Relaxed surfaces of W9S17 (C2/m)

Miller indices refer to the conventional cell with roughly a = 16.3 Å, b = 9.4 Å, c = 12.5 Å, beta = 90.0°. A slab's termination, or an adsorbate's site, needn't be the most stable one. Unless it was free, the lattice is the bulk crystal's, which may come from another functional.

A (001) slab (34 S and 18 W atoms), relaxed in r2SCAN+rVV10:
52
Lattice="9.4182 0 0 4.7091 8.1565 0 0 0 24.239" pbc="T T F"
S 3.178 1.909 7.398
S 6.24 1.909 7.398
S 9.418 1.85 7.356
S 7.778 4.572 7.398
S 11.058 4.572 7.398
S 6.247 7.225 7.397
S 12.589 7.225 7.397
S 9.418 7.287 7.404
W 1.566 0.945 8.936
W 7.852 0.945 8.936
W 9.418 3.658 8.937
W 4.709 0.964 8.967
W 3.2 3.697 9.003
W 6.218 3.697 9.003
W 4.709 6.311 9.003
W 7.83 6.371 8.967
W 11.006 6.371 8.967
S 9.418 1.849 10.499
S 3.124 1.866 10.534
S 6.294 1.866 10.534
S 7.841 4.547 10.533
S 10.995 4.547 10.533
S 6.257 7.292 10.533
S 9.418 7.288 10.529
S 12.58 7.292 10.533
S 4.709 4.569 10.617
S 9.418 3.659 13.622
S 1.547 0.936 13.706
S 4.709 0.94 13.71
S 7.871 0.936 13.706
S 3.132 3.681 13.706
S 6.286 3.681 13.706
S 4.709 6.379 13.74
S 7.833 6.362 13.705
S 11.003 6.362 13.705
W 9.418 1.917 15.236
W 7.91 4.531 15.236
W 10.927 4.531 15.236
W 3.121 1.857 15.272
W 6.297 1.857 15.272
W 4.709 4.57 15.302
W 6.275 7.283 15.303
W 9.418 7.264 15.272
W 12.561 7.283 15.303
S 4.709 0.941 16.835
S 1.538 1.004 16.842
S 7.88 1.004 16.842
S 3.069 3.656 16.841
S 6.349 3.656 16.841
S 7.887 6.319 16.841
S 10.949 6.319 16.841
S 4.709 6.378 16.883

A (001) slab with CO added as an adsorbate (1 C, 1 O, 34 S and 18 W atoms), relaxed in r2SCAN+rVV10 with the first 26 atoms held:
54
Lattice="9.4182 0 0 4.7091 8.1565 0 0 0 24.239" pbc="T T F"
S 3.178 1.909 6.148
S 6.24 1.909 6.148
S 9.418 1.85 6.106
S 7.778 4.572 6.148
S 11.058 4.572 6.148
S 6.247 7.225 6.147
S 12.589 7.225 6.147
S 9.418 7.287 6.154
W 1.566 0.945 7.686
W 7.852 0.945 7.686
W 4.709 0.964 7.717
W 9.418 3.658 7.687
W 7.83 6.371 7.717
W 11.006 6.371 7.717
W 3.2 3.697 7.753
W 6.218 3.697 7.753
W 4.709 6.311 7.753
S 9.418 1.849 9.249
S 3.124 1.866 9.284
S 6.294 1.866 9.284
S 7.841 4.547 9.283
S 10.995 4.547 9.283
S 6.257 7.292 9.283
S 9.418 7.288 9.279
S 12.58 7.292 9.283
S 4.709 4.569 9.367
S 7.857 0.935 12.431
S 3.165 3.648 12.447
S 6.278 3.67 12.432
S 9.425 3.664 12.426
S 10.991 6.408 12.445
S 4.696 0.933 12.464
S 1.554 0.952 12.468
S 4.72 6.386 12.466
S 7.851 6.36 12.468
W 3.137 1.865 14.035
W 6.29 1.854 14.015
W 9.344 1.879 14.008
W 7.84 4.486 14.007
W 4.723 4.569 14.036
W 11.005 4.577 14.004
W 6.283 7.287 14.034
W 9.432 7.274 14.035
W 12.567 7.295 14.037
C 9.621 3.779 15.379
S 4.712 0.942 15.596
S 1.532 0.974 15.584
S 7.843 0.976 15.612
S 6.307 3.638 15.612
S 3.137 3.673 15.607
S 7.859 6.329 15.584
S 4.722 6.386 15.61
S 10.999 6.37 15.607
O 9.506 3.707 16.567

A (001) slab (34 S and 18 W atoms), relaxed in HSE06+D4 with the first 26 atoms held:
52
Lattice="9.4182 0 0 4.7091 8.1565 0 0 0 24.239" pbc="T T F"
S 3.178 1.909 6.148
S 6.24 1.909 6.148
S 9.418 1.85 6.106
S 7.778 4.572 6.148
S 11.058 4.572 6.148
S 6.247 7.225 6.147
S 12.589 7.225 6.147
S 9.418 7.287 6.154
W 1.566 0.945 7.686
W 7.852 0.945 7.686
W 4.709 0.964 7.717
W 9.418 3.658 7.687
W 7.83 6.371 7.717
W 11.006 6.371 7.717
W 3.2 3.697 7.753
W 6.218 3.697 7.753
W 4.709 6.311 7.753
S 9.418 1.849 9.249
S 3.124 1.866 9.284
S 6.294 1.866 9.284
S 7.841 4.547 9.283
S 10.995 4.547 9.283
S 6.257 7.292 9.283
S 9.418 7.288 9.279
S 12.58 7.292 9.283
S 4.709 4.569 9.367
S 9.418 3.66 12.214
S 1.545 0.937 12.288
S 4.709 0.942 12.289
S 7.874 0.937 12.288
S 3.131 3.684 12.288
S 6.288 3.684 12.288
S 4.709 6.381 12.321
S 7.832 6.361 12.287
S 11.005 6.361 12.287
W 3.121 1.859 13.836
W 6.297 1.859 13.836
W 9.418 1.916 13.808
W 7.908 4.533 13.807
W 10.929 4.533 13.807
W 9.418 7.265 13.836
W 4.709 4.572 13.867
W 6.275 7.284 13.868
W 12.561 7.284 13.868
S 4.709 0.942 15.385
S 1.542 1.002 15.396
S 7.877 1.002 15.396
S 3.073 3.656 15.395
S 6.345 3.656 15.395
S 7.886 6.325 15.395
S 10.95 6.325 15.395
S 4.709 6.38 15.435

A (001) slab with CO added as an adsorbate (1 C, 1 O, 34 S and 18 W atoms), relaxed in HSE06+D4 with the first 26 atoms held:
54
Lattice="9.4182 0 0 4.7091 8.1565 0 0 0 24.239" pbc="T T F"
S 3.178 1.909 6.148
S 6.24 1.909 6.148
S 9.418 1.85 6.106
S 7.778 4.572 6.148
S 11.058 4.572 6.148
S 6.247 7.225 6.147
S 12.589 7.225 6.147
S 9.418 7.287 6.154
W 1.566 0.945 7.686
W 7.852 0.945 7.686
W 4.709 0.964 7.717
W 9.418 3.658 7.687
W 7.83 6.371 7.717
W 11.006 6.371 7.717
W 3.2 3.697 7.753
W 6.218 3.697 7.753
W 4.709 6.311 7.753
S 9.418 1.849 9.249
S 3.124 1.866 9.284
S 6.294 1.866 9.284
S 7.841 4.547 9.283
S 10.995 4.547 9.283
S 6.257 7.292 9.283
S 9.418 7.288 9.279
S 12.58 7.292 9.283
S 4.709 4.569 9.367
S 4.699 0.937 12.285
S 7.862 0.939 12.252
S 1.556 0.959 12.289
S 3.168 3.652 12.272
S 6.285 3.674 12.256
S 9.433 3.672 12.255
S 4.723 6.39 12.288
S 7.854 6.362 12.29
S 10.995 6.411 12.271
W 3.139 1.868 13.841
W 6.293 1.857 13.82
W 9.346 1.885 13.813
W 7.844 4.492 13.816
W 4.728 4.573 13.842
W 11.014 4.585 13.82
W 6.285 7.293 13.838
W 9.434 7.279 13.841
W 12.57 7.302 13.842
C 9.656 3.797 15.218
S 4.715 0.948 15.388
S 1.533 0.978 15.376
S 7.845 0.982 15.404
S 6.31 3.64 15.404
S 3.151 3.677 15.401
S 7.859 6.337 15.377
S 4.726 6.391 15.402
S 11.005 6.384 15.402
O 9.53 3.728 16.394
